Relaxed structures from a DFT study of these cases:
- (cyclopentadienyl)tris(dimethylamido)hafnium adsorbed on a full inhibitor layer of bis(dimethylamino)dimethylsilane (bound by SiMe2(NMe2)2 → SiC6H17N2* + ½ H2; 1.9 per nm²) on bare Ru(0001)
- the reaction HfCp(NMe2)3 → C11H22HfN3* + H* (by C-H scission; HfCp(NMe2)3 = (cyclopentadienyl)tris(dimethylamido)hafnium) at a full inhibitor layer of bis(dimethylamino)dimethylsilane (bound by SiMe2(NMe2)2 → SiC6H17N2* + ½ H2; 1.9 per nm²) on bare Ru(0001)
- the reaction HfCp(NMe2)3 → Hf(C5H5)(NMe2)2* + NMe2* (HfCp(NMe2)3 = (cyclopentadienyl)tris(dimethylamido)hafnium) at a full inhibitor layer of bis(dimethylamino)dimethylsilane (bound by SiMe2(NMe2)2 → SiC6H17N2* + ½ H2; 1.9 per nm²) on bare Ru(0001)
- the reaction [C6H17N2Si]* + HfCp(NMe2)3 → NMe2* + [C6H17N2Si]Hf(C5H5)(NMe2)2* (HfCp(NMe2)3 = (cyclopentadienyl)tris(dimethylamido)hafnium) at a full inhibitor layer of bis(dimethylamino)dimethylsilane (bound by SiMe2(NMe2)2 → SiC6H17N2* + ½ H2; 1.9 per nm²) on bare Ru(0001)
- (cyclopentadienyl)tris(dimethylamido)hafnium adsorbed on a full inhibitor layer of bis(dimethylamino)dimethylsilane (bound by SiMe2(NMe2)2 → SiC6H17N2* + ½ H2; 1.9 per nm²), less one molecule per cell, on bare Ru(0001)
- the reaction HfCp(NMe2)3 → C11H22HfN3* + H* (by C-H scission; HfCp(NMe2)3 = (cyclopentadienyl)tris(dimethylamido)hafnium) at a full inhibitor layer of bis(dimethylamino)dimethylsilane (bound by SiMe2(NMe2)2 → SiC6H17N2* + ½ H2; 1.9 per nm²), less one molecule per cell, on bare Ru(0001)

They can include metastable forms and reference structures, such as a clean host or a free molecule. Learned potentials proposed many of the starting structures, and made any amorphous part.

A slab (C18H51N6Ru100Si3), relaxed in r2SCAN+rVV10 with the first 50 atoms held:
178
Lattice="13.485 0 0 -6.7425 11.6784 0 0 0 25" pbc="T T F"
Ru 0 1.557 6
Ru 2.697 1.557 6
Ru 5.394 1.557 6
Ru 8.091 1.557 6
Ru 10.788 1.557 6
Ru -1.349 3.893 6
Ru 1.348 3.893 6
Ru 4.045 3.893 6
Ru 6.742 3.893 6
Ru 9.439 3.893 6
Ru -2.697 6.229 6
Ru 0 6.229 6
Ru 2.697 6.229 6
Ru 5.394 6.229 6
Ru 8.091 6.229 6
Ru -4.046 8.564 6
Ru -1.349 8.564 6
Ru 1.348 8.564 6
Ru 4.045 8.564 6
Ru 6.742 8.564 6
Ru -5.394 10.9 6
Ru -2.697 10.9 6
Ru 0 10.9 6
Ru 2.697 10.9 6
Ru 5.394 10.9 6
Ru 1.348 0.779 8.126
Ru 4.045 0.779 8.126
Ru 6.742 0.779 8.126
Ru 9.439 0.779 8.126
Ru 12.136 0.779 8.126
Ru 0 3.114 8.126
Ru 2.697 3.114 8.126
Ru 5.394 3.114 8.126
Ru 8.091 3.114 8.126
Ru 10.788 3.114 8.126
Ru -1.349 5.45 8.126
Ru 1.348 5.45 8.126
Ru 4.045 5.45 8.126
Ru 6.742 5.45 8.126
Ru 9.439 5.45 8.126
Ru -2.697 7.786 8.126
Ru 0 7.786 8.126
Ru 2.697 7.786 8.126
Ru 5.394 7.786 8.126
Ru 8.091 7.786 8.126
Ru -4.046 10.121 8.126
Ru -1.349 10.121 8.126
Ru 1.348 10.121 8.126
Ru 4.045 10.121 8.126
Ru 6.742 10.121 8.126
Ru -0.003 1.552 10.233
Ru 2.688 1.555 10.249
Ru 8.089 1.556 10.245
Ru -1.349 3.881 10.245
Ru -2.71 6.232 10.244
Ru -0.006 6.237 10.241
Ru -1.357 8.564 10.246
Ru 1.349 8.586 10.226
Ru 6.743 8.565 10.244
Ru 5.396 1.558 10.253
Ru 10.794 1.554 10.253
Ru 1.348 3.879 10.254
Ru 4.056 3.898 10.264
Ru 6.738 3.896 10.264
Ru 9.439 3.894 10.251
Ru 2.712 6.23 10.264
Ru 5.402 6.217 10.257
Ru 8.089 6.223 10.259
Ru -4.047 8.568 10.259
Ru 4.053 8.569 10.262
Ru -5.393 10.9 10.251
Ru -2.701 10.906 10.254
Ru 0.01 10.902 10.255
Ru 2.692 10.897 10.251
Ru 5.396 10.907 10.252
Ru 6.758 0.742 12.29
Ru 1.337 0.78 12.302
Ru 4.031 0.751 12.286
Ru 9.433 0.775 12.306
Ru 12.147 0.785 12.295
Ru 2.691 3.075 12.286
Ru 8.136 3.097 12.276
Ru 10.753 3.089 12.304
Ru -1.356 5.441 12.295
Ru 1.333 5.425 12.281
Ru 9.457 5.46 12.294
Ru -2.719 7.792 12.296
Ru -0.011 7.816 12.298
Ru 2.692 7.809 12.301
Ru 5.398 7.815 12.28
Ru 8.117 7.823 12.285
Ru -4.05 10.124 12.309
Ru -1.386 10.134 12.296
Ru 4.097 10.144 12.311
Ru 6.749 10.124 12.299
Ru 5.401 3.074 12.369
Ru 0.005 3.162 12.377
Ru 4.024 5.456 12.364
Ru 6.779 5.462 12.384
Ru 1.344 10.111 12.404
C -0.06 4.587 14.013
C 1.321 8.652 13.993
H -0.964 5.321 14.117
H 2.211 7.91 14.132
H 0.401 7.954 14.161
H 0.837 5.252 14.25
C 3.866 5.424 14.52
N 5.429 2.938 14.619
N 6.81 5.606 14.65
H 5.681 7.422 14.628
H 4.359 10.41 14.642
H 4.173 1.237 14.668
H 7.514 2.494 14.732
H 7.443 7.625 14.737
H -1.205 9.461 14.667
H 9.373 0.558 14.786
H 6.441 1.097 14.769
H 3.301 2.775 14.848
H 10.791 3.281 14.884
H 2.98 4.878 14.861
H 8.89 5.866 14.852
H 3.756 6.446 14.892
H 8.367 4.188 14.978
H 11.674 1.773 15.096
C 6.56 2.134 15.118
C 4.219 2.243 15.113
C 6.597 7.012 15.071
H 0.401 1.119 15.217
Si 5.373 4.652 15.179
C 8.104 5.207 15.248
C 11.519 2.763 15.529
H -0.857 6.735 15.513
H -1.803 10.831 15.608
Si -0.414 3.782 15.678
C -1.293 9.861 15.684
C 4.09 10.165 15.699
C 9.186 0.207 15.829
Si 1.475 9.297 15.769
H 4.301 9.106 15.85
H 1.957 1.067 16.025
N 2.716 10.482 15.988
H 8.147 0.416 16.069
C 0.919 1.401 16.137
H 4.268 2.12 16.204
H 6.581 2.123 16.217
H 6.528 7.094 16.166
H -1.958 9.181 16.24
H 8.081 5.311 16.34
N 0.002 9.994 16.307
H 4.775 10.754 16.324
N 0.856 2.835 16.355
H -2.33 6.378 16.422
H 9.836 0.795 16.484
H 11.055 2.646 16.514
C -1.227 6.377 16.474
H 1.423 6.929 16.572
N -0.684 5.077 16.812
H 3.042 7.591 16.762
C 1.98 7.834 16.835
H 0.48 0.835 16.975
C 5.474 4.59 17.058
H -0.934 7.117 17.231
H 2.73 2.982 17.29
H 6.371 4.105 17.449
C 1.689 3.276 17.453
H 4.608 4.065 17.465
H 5.442 5.601 17.471
H 1.649 4.361 17.552
C -0.083 10.497 17.664
H -0.56 11.488 17.682
H 1.77 8.059 17.885
H 0.912 10.599 18.101
C -1.094 4.687 18.151
H -2.187 4.736 18.275
H -0.679 9.836 18.311
H 1.38 2.83 18.412
H -0.779 3.667 18.374
H -0.648 5.349 18.905

A slab (C29H74HfN9Ru100Si3, net moment 1 μB), relaxed in r2SCAN+rVV10 with the first 50 atoms held:
216
Lattice="13.485 0 0 -6.7425 11.6784 0 0 0 30" pbc="T T F"
Ru 0 1.557 6
Ru 2.697 1.557 6
Ru 5.394 1.557 6
Ru 8.091 1.557 6
Ru 10.788 1.557 6
Ru -1.349 3.893 6
Ru 1.348 3.893 6
Ru 4.045 3.893 6
Ru 6.742 3.893 6
Ru 9.439 3.893 6
Ru -2.697 6.229 6
Ru 0 6.229 6
Ru 2.697 6.229 6
Ru 5.394 6.229 6
Ru 8.091 6.229 6
Ru -4.046 8.564 6
Ru -1.349 8.564 6
Ru 1.348 8.564 6
Ru 4.045 8.564 6
Ru 6.742 8.564 6
Ru -5.394 10.9 6
Ru -2.697 10.9 6
Ru 0 10.9 6
Ru 2.697 10.9 6
Ru 5.394 10.9 6
Ru 1.348 0.779 8.126
Ru 4.045 0.779 8.126
Ru 6.742 0.779 8.126
Ru 9.439 0.779 8.126
Ru 12.136 0.779 8.126
Ru 0 3.114 8.126
Ru 2.697 3.114 8.126
Ru 5.394 3.114 8.126
Ru 8.091 3.114 8.126
Ru 10.788 3.114 8.126
Ru -1.349 5.45 8.126
Ru 1.348 5.45 8.126
Ru 4.045 5.45 8.126
Ru 6.742 5.45 8.126
Ru 9.439 5.45 8.126
Ru -2.697 7.786 8.126
Ru 0 7.786 8.126
Ru 2.697 7.786 8.126
Ru 5.394 7.786 8.126
Ru 8.091 7.786 8.126
Ru -4.046 10.121 8.126
Ru -1.349 10.121 8.126
Ru 1.348 10.121 8.126
Ru 4.045 10.121 8.126
Ru 6.742 10.121 8.126
Ru -0.002 1.557 10.232
Ru 8.092 1.555 10.24
Ru -1.348 3.882 10.246
Ru -2.72 6.227 10.241
Ru -0.004 6.241 10.246
Ru 6.742 8.55 10.243
Ru -4.055 8.573 10.246
Ru 1.35 8.583 10.227
Ru -5.381 10.905 10.245
Ru -2.7 10.908 10.245
Ru 2.692 10.894 10.248
Ru 2.687 1.555 10.256
Ru 5.397 1.554 10.251
Ru 10.795 1.56 10.254
Ru 1.343 3.883 10.252
Ru 4.059 3.898 10.263
Ru 6.735 3.891 10.266
Ru 9.438 3.898 10.252
Ru 2.71 6.229 10.265
Ru 5.4 6.217 10.254
Ru 8.08 6.226 10.275
Ru -1.35 8.569 10.252
Ru 4.055 8.566 10.261
Ru 0.012 10.898 10.252
Ru 5.387 10.914 10.25
Ru 4.023 0.741 12.288
Ru 6.77 0.727 12.281
Ru 1.335 0.81 12.299
Ru 9.438 0.775 12.3
Ru 12.145 0.805 12.29
Ru 2.697 3.074 12.282
Ru 8.134 3.101 12.273
Ru 10.748 3.101 12.307
Ru -1.359 5.445 12.293
Ru 1.328 5.432 12.279
Ru 9.447 5.438 12.292
Ru -2.676 7.77 12.273
Ru 0 7.827 12.315
Ru 2.706 7.808 12.306
Ru 5.381 7.79 12.287
Ru 8.124 7.859 12.347
Ru -1.363 10.137 12.286
Ru 4.081 10.146 12.298
Ru 6.704 10.15 12.263
Ru 5.405 3.038 12.366
Ru -0.007 3.162 12.395
Ru 4.008 5.422 12.355
Ru 6.746 5.437 12.385
Ru -4.055 10.09 12.365
Ru 1.353 10.11 12.41
C -0.095 4.626 14.03
C 1.415 8.681 14.025
H -0.952 5.425 14.102
H 2.284 7.901 14.13
N -4.764 9.042 14.086
H 0.487 8.025 14.227
H 0.826 5.251 14.268
H 6.907 10.171 14.374
C 3.696 5.092 14.473
H 5.276 7.169 14.55
H -2.974 7.931 14.476
H 4.415 0.941 14.608
N 5.482 2.766 14.622
H 4.689 10.25 14.587
H 9.793 0.501 14.685
H 7.605 2.527 14.681
H 2.886 4.381 14.69
N 6.609 5.511 14.664
H 7.005 7.562 14.725
H 6.678 1.03 14.764
H 3.396 2.371 14.858
H 11.022 2.452 14.865
H 8.655 5.933 14.879
H 3.387 6.034 14.935
H -0.958 9.657 14.859
C 7.8 9.81 14.922
C 6.218 6.886 15.047
C -3.76 8.507 14.995
C 4.361 1.929 15.1
C 6.7 2.081 15.096
H 10.565 4.13 15.116
H 8.255 4.238 15.099
H 1.27 1.118 15.211
Si 5.248 4.456 15.179
H -0.486 1.143 15.282
C 7.913 5.248 15.305
H -5.182 10.695 15.321
C 11.15 3.305 15.54
H -3.274 9.323 15.536
H -0.768 6.835 15.582
C 4.417 10.051 15.65
C 9.637 0.203 15.748
Si -0.578 3.9 15.701
H -4.223 7.832 15.733
H 4.557 8.985 15.825
H 7.43 9.222 15.777
Si 1.751 9.359 15.772
C 0.413 1.334 15.875
C -0.956 9.982 15.906
N 3.069 10.464 15.943
H 8.633 0.51 16.035
H -1.543 10.909 15.961
H 6.079 6.982 16.135
H 4.438 1.76 16.185
H 6.752 2.084 16.195
H 10.371 0.756 16.343
H 5.147 10.603 16.259
N 0.444 2.692 16.359
H 7.862 5.405 16.391
N 0.384 10.2 16.383
H 10.721 3.046 16.514
H -1.486 9.231 16.508
H -2.182 6.529 16.607
C -1.077 6.5 16.574
H 1.556 7.019 16.649
H 3.238 7.523 16.645
H 0.441 0.617 16.712
H 2.498 2.613 16.829
C 2.218 7.872 16.827
N -0.547 5.188 16.887
C 5.292 4.407 17.062
H -3.802 11.438 17.093
C 1.548 2.955 17.255
H -0.712 7.237 17.301
H 4.487 3.768 17.434
H 1.632 4.023 17.46
H 6.23 4.037 17.483
H 5.113 5.402 17.478
C 0.401 10.699 17.746
H -3.534 8.86 17.808
H -0.113 11.669 17.804
H 2.152 8.135 17.887
H 5.207 8.254 18.044
H 7.283 6.947 18.061
H 1.428 10.836 18.092
C -3.699 11.063 18.101
H 4.955 11.613 18.15
H 1.41 2.421 18.206
H 12.086 1.652 18.257
C -0.896 4.827 18.252
H -1.983 4.876 18.431
H -0.116 10.021 18.442
H -0.569 3.814 18.481
C -3.516 9.705 18.478
C 11.951 0.734 18.849
H -0.415 5.51 18.964
C 7.506 7.39 19.044
C 5.504 8.67 19.018
H 5.057 9.665 19.1
H 8.588 7.399 19.171
N 6.953 8.721 19.157
C 3.108 0.168 19.285
H 3.01 1.242 19.34
Hf -5.732 10.571 19.418
H 11.084 0.888 19.51
N 13.141 0.407 19.603
H 7.078 6.716 19.8
H 5.051 8.042 19.798
C -3.392 9.646 19.876
H 0.136 2.417 20.102
C -3.486 10.966 20.389
H -3.282 8.751 20.471
C -0.035 1.439 20.577
H 0.866 1.182 21.146
H -0.85 1.567 21.304
H -3.389 11.25 21.425

A slab (C23H57HfN7Ru100Si2), relaxed in r2SCAN+rVV10 with the first 50 atoms held:
190
Lattice="13.485 0 0 -6.7425 11.6784 0 0 0 27.5" pbc="T T F"
Ru 0 1.557 6
Ru 2.697 1.557 6
Ru 5.394 1.557 6
Ru 8.091 1.557 6
Ru 10.788 1.557 6
Ru -1.349 3.893 6
Ru 1.348 3.893 6
Ru 4.045 3.893 6
Ru 6.742 3.893 6
Ru 9.439 3.893 6
Ru -2.697 6.229 6
Ru 0 6.229 6
Ru 2.697 6.229 6
Ru 5.394 6.229 6
Ru 8.091 6.229 6
Ru -4.046 8.564 6
Ru -1.349 8.564 6
Ru 1.348 8.564 6
Ru 4.045 8.564 6
Ru 6.742 8.564 6
Ru -5.394 10.9 6
Ru -2.697 10.9 6
Ru 0 10.9 6
Ru 2.697 10.9 6
Ru 5.394 10.9 6
Ru 1.348 0.779 8.126
Ru 4.045 0.779 8.126
Ru 6.742 0.779 8.126
Ru 9.439 0.779 8.126
Ru 12.136 0.779 8.126
Ru 0 3.114 8.126
Ru 2.697 3.114 8.126
Ru 5.394 3.114 8.126
Ru 8.091 3.114 8.126
Ru 10.788 3.114 8.126
Ru -1.349 5.45 8.126
Ru 1.348 5.45 8.126
Ru 4.045 5.45 8.126
Ru 6.742 5.45 8.126
Ru 9.439 5.45 8.126
Ru -2.697 7.786 8.126
Ru 0 7.786 8.126
Ru 2.697 7.786 8.126
Ru 5.394 7.786 8.126
Ru 8.091 7.786 8.126
Ru -4.046 10.121 8.126
Ru -1.349 10.121 8.126
Ru 1.348 10.121 8.126
Ru 4.045 10.121 8.126
Ru 6.742 10.121 8.126
Ru 5.397 1.56 10.25
Ru 8.088 1.556 10.232
Ru 9.446 3.891 10.242
Ru -2.695 6.227 10.249
Ru -4.041 8.565 10.246
Ru -1.352 8.568 10.236
Ru 6.744 8.566 10.243
Ru -5.392 10.902 10.24
Ru -0.006 1.561 10.271
Ru 2.694 1.556 10.251
Ru 10.803 1.56 10.259
Ru -1.343 3.883 10.257
Ru 1.347 3.887 10.267
Ru 4.057 3.89 10.258
Ru 6.732 3.904 10.275
Ru 0.001 6.224 10.256
Ru 2.7 6.225 10.257
Ru 5.4 6.217 10.251
Ru 8.086 6.224 10.253
Ru 1.345 8.57 10.253
Ru 4.04 8.565 10.256
Ru -2.699 10.907 10.253
Ru -0.001 10.901 10.252
Ru 2.696 10.899 10.254
Ru 5.396 10.901 10.25
Ru 1.393 0.769 12.286
Ru 4.035 0.752 12.288
Ru 6.758 0.798 12.277
Ru 9.41 0.781 12.266
Ru 2.679 3.098 12.281
Ru 8.099 3.106 12.266
Ru 10.738 3.106 12.348
Ru 1.357 5.447 12.272
Ru -1.38 5.46 12.288
Ru 9.454 5.471 12.282
Ru -2.739 7.77 12.285
Ru -0.01 7.758 12.328
Ru 2.716 7.782 12.293
Ru 5.388 7.822 12.273
Ru 8.129 7.818 12.279
Ru -4.053 10.128 12.3
Ru -1.382 10.141 12.333
Ru 4.061 10.091 12.28
Ru 6.763 10.086 12.278
Ru 12.15 0.727 12.371
Ru 0.016 3.126 12.408
Ru 5.411 3.084 12.383
Ru 4.018 5.464 12.355
Ru 6.771 5.489 12.383
Ru 1.37 10.141 12.361
C -0.164 9.402 14.162
H -1.157 9.955 14.262
C 10.389 2.896 14.469
H -1.509 4.984 14.526
C 3.867 5.597 14.507
N 12.197 0.542 14.646
H 3.305 2.934 14.622
H 5.724 7.57 14.638
C -0.081 7.986 14.579
H 0.832 0.354 14.712
H 9.533 2.256 14.72
N 5.405 3.048 14.671
N 6.784 5.71 14.668
H -0.945 7.341 14.696
H 7.489 7.699 14.732
C 1.064 10.039 14.662
H 4.426 10.386 14.658
H 10.121 0.129 14.819
H 4.125 1.378 14.765
N -0.219 3.299 14.767
H 0.222 5.345 14.751
H 8.873 5.858 14.838
H 3.835 6.644 14.828
H 6.686 10.522 14.807
H 1.174 11.104 14.802
H 6.33 1.187 14.927
H 7.453 2.541 14.938
H 10.194 3.873 14.917
H 2.944 5.136 14.867
H 8.238 4.224 15.028
C 4.141 2.424 15.098
C -0.596 4.694 15.071
C 6.622 7.122 15.08
H -3.521 8.632 15.092
C 4.337 11.383 15.123
C 6.683 11.57 15.139
Si 11.905 2.224 15.196
Si 5.34 4.778 15.184
C 1.188 7.804 15.244
H 1.43 2.079 15.302
C 6.469 2.221 15.268
H 1.722 3.817 15.317
C 8.052 5.263 15.266
C 1.865 9.02 15.289
C 0.996 3.042 15.555
H 1.566 6.864 15.617
H 2.845 9.174 15.716
H -3.364 11.03 15.657
H -0.771 4.85 16.149
H -2.684 7.459 16.13
C -3.176 8.437 16.123
H 4.02 2.445 16.193
H 6.565 7.21 16.176
H 4.367 11.264 16.216
H 6.735 11.588 16.238
H 6.414 2.236 16.365
H 8.049 5.399 16.357
H 8.664 0.097 16.591
H 0.792 3.087 16.634
N -2.289 9.48 16.609
Hf -0.279 9.187 16.724
C -2.983 10.752 16.655
H -4.07 8.353 16.763
H -2.312 11.544 16.997
C 11.829 2.154 17.082
C 5.387 4.748 17.072
H -3.846 10.71 17.337
H 10.881 1.703 17.388
H -1.643 3.165 17.5
H 6.249 4.233 17.505
H 4.485 4.271 17.464
H 5.387 5.77 17.46
C 8.235 0.11 17.592
H -0.851 1.591 17.562
N 0.419 10.833 17.717
H 7.888 1.135 17.793
H 1.934 7.581 18.001
H 1.155 5.996 18.146
N -0.171 7.654 18.075
H 2.305 11.585 18.309
H -1.346 5.942 18.503
C 1.091 7.054 18.456
H -2.218 7.489 18.506
C -1.272 7.012 18.761
C -0.189 10.929 19.038
H -1.01 10.213 19.147
H 6.138 0.255 19.207
H 1.237 7.08 19.546
H 0.536 10.726 19.841
H -1.149 7.066 19.854

A slab (C23H57HfN7Ru100Si2), relaxed in r2SCAN+rVV10 with the first 50 atoms held:
190
Lattice="13.485 0 0 -6.7425 11.6784 0 0 0 27.5" pbc="T T F"
Ru 0 1.557 6
Ru 2.697 1.557 6
Ru 5.394 1.557 6
Ru 8.091 1.557 6
Ru 10.788 1.557 6
Ru -1.349 3.893 6
Ru 1.348 3.893 6
Ru 4.045 3.893 6
Ru 6.742 3.893 6
Ru 9.439 3.893 6
Ru -2.697 6.229 6
Ru 0 6.229 6
Ru 2.697 6.229 6
Ru 5.394 6.229 6
Ru 8.091 6.229 6
Ru -4.046 8.564 6
Ru -1.349 8.564 6
Ru 1.348 8.564 6
Ru 4.045 8.564 6
Ru 6.742 8.564 6
Ru -5.394 10.9 6
Ru -2.697 10.9 6
Ru 0 10.9 6
Ru 2.697 10.9 6
Ru 5.394 10.9 6
Ru 1.348 0.779 8.126
Ru 4.045 0.779 8.126
Ru 6.742 0.779 8.126
Ru 9.439 0.779 8.126
Ru 12.136 0.779 8.126
Ru 0 3.114 8.126
Ru 2.697 3.114 8.126
Ru 5.394 3.114 8.126
Ru 8.091 3.114 8.126
Ru 10.788 3.114 8.126
Ru -1.349 5.45 8.126
Ru 1.348 5.45 8.126
Ru 4.045 5.45 8.126
Ru 6.742 5.45 8.126
Ru 9.439 5.45 8.126
Ru -2.697 7.786 8.126
Ru 0 7.786 8.126
Ru 2.697 7.786 8.126
Ru 5.394 7.786 8.126
Ru 8.091 7.786 8.126
Ru -4.046 10.121 8.126
Ru -1.349 10.121 8.126
Ru 1.348 10.121 8.126
Ru 4.045 10.121 8.126
Ru 6.742 10.121 8.126
Ru 8.086 1.555 10.236
Ru 9.444 3.891 10.245
Ru 5.406 6.217 10.248
Ru -1.346 8.567 10.226
Ru 6.749 8.567 10.243
Ru -5.396 10.903 10.24
Ru -2.702 10.908 10.238
Ru 0.008 10.899 10.241
Ru 5.397 10.9 10.249
Ru -0.005 1.559 10.27
Ru 2.69 1.561 10.252
Ru 5.398 1.559 10.257
Ru 10.805 1.563 10.258
Ru -1.347 3.879 10.254
Ru 1.346 3.883 10.262
Ru 4.056 3.886 10.255
Ru 6.731 3.906 10.279
Ru -2.695 6.228 10.254
Ru -0.001 6.227 10.257
Ru 2.703 6.223 10.254
Ru 8.087 6.222 10.255
Ru -4.038 8.564 10.253
Ru 1.347 8.566 10.251
Ru 4.041 8.567 10.255
Ru 2.692 10.901 10.254
Ru 1.393 0.768 12.288
Ru 4.029 0.762 12.282
Ru 6.752 0.787 12.279
Ru 9.419 0.777 12.263
Ru 2.683 3.088 12.282
Ru 8.096 3.111 12.27
Ru 10.733 3.102 12.343
Ru -1.377 5.444 12.286
Ru 1.354 5.431 12.263
Ru 4.014 5.464 12.336
Ru 9.453 5.471 12.285
Ru -2.729 7.779 12.292
Ru 2.711 7.788 12.278
Ru 5.395 7.822 12.266
Ru 8.137 7.82 12.282
Ru -4.059 10.131 12.292
Ru -1.354 10.129 12.318
Ru 4.07 10.099 12.274
Ru 6.771 10.09 12.28
Ru 12.146 0.725 12.373
Ru 0.007 3.121 12.407
Ru 5.393 3.095 12.383
Ru 6.771 5.496 12.39
Ru 0.008 7.735 12.406
Ru 1.395 10.131 12.465
C 0.723 7.981 14.44
C -0.712 8.324 14.381
C -0.85 9.815 14.417
C 10.337 2.886 14.457
H -1.568 4.985 14.49
C 3.795 5.638 14.468
H 5.612 7.623 14.541
C 1.496 9.252 14.479
C 0.536 10.361 14.466
H 0.778 0.358 14.74
N 12.144 0.541 14.657
H 9.497 2.222 14.696
H 7.492 2.752 14.728
N 5.409 3.123 14.676
N -0.266 3.309 14.748
N 6.724 5.792 14.687
H 7.37 7.804 14.722
H 4.386 10.38 14.691
H 10.059 0.112 14.83
H 4.251 1.369 14.837
H 3.324 2.862 14.783
H 2.883 5.156 14.83
H 0.153 5.364 14.777
H 3.736 6.686 14.79
H -1.493 7.663 14.756
H 6.636 10.525 14.828
H 10.11 3.859 14.902
H 8.797 6.023 14.931
H 1.121 7.07 14.868
H -1.676 10.307 14.925
H 0.765 11.331 14.89
H 6.462 1.351 14.954
C 6.502 7.212 15.04
H 2.473 9.313 14.95
C -0.665 4.698 15.057
C 4.281 11.382 15.14
Si 11.861 2.23 15.188
C 4.225 2.409 15.19
C 6.576 2.409 15.206
H 1.688 3.824 15.25
H 8.22 4.379 15.204
Si 5.277 4.851 15.174
C 6.628 11.572 15.161
H 1.379 2.091 15.288
C 7.984 5.423 15.361
C 0.958 3.063 15.525
H -3.034 8.777 15.791
H -0.877 4.839 16.128
H 6.377 7.336 16.127
H 4.308 11.277 16.234
H 4.191 2.414 16.29
H 6.659 2.51 16.297
H 6.671 11.59 16.26
H 7.926 5.625 16.44
H 0.774 3.139 16.606
Hf 0.051 9.074 16.636
H 2.509 7.375 16.721
H -3.668 10.127 16.734
C -3.106 9.181 16.803
H 6.693 0.257 17.018
H 1.841 5.757 16.968
H 8.417 0.671 17.055
C 11.804 2.179 17.076
C 5.268 4.84 17.064
H 10.871 1.708 17.399
H 4.336 4.402 17.431
H 5.293 5.866 17.44
C 1.893 6.772 17.396
H -3.719 8.484 17.395
N -1.806 9.38 17.418
H -0.857 1.639 17.55
H -1.686 3.193 17.486
H 6.096 4.301 17.532
C 7.622 0.112 17.579
N 0.58 7.352 17.583
N 1.177 10.383 17.721
H -0.283 5.532 18.231
H 2.439 6.693 18.349
H 3.205 10.637 18.286
C -0.191 6.586 18.54
H 7.478 0.591 18.56
H -1.194 7.001 18.642
C 2.275 10.158 18.632
H 2.466 9.091 18.746
C -1.968 9.895 18.768
H -2.52 10.848 18.768
H -0.999 10.06 19.24
H -2.539 9.194 19.396
H 0.287 6.583 19.531
H 2.058 10.571 19.629
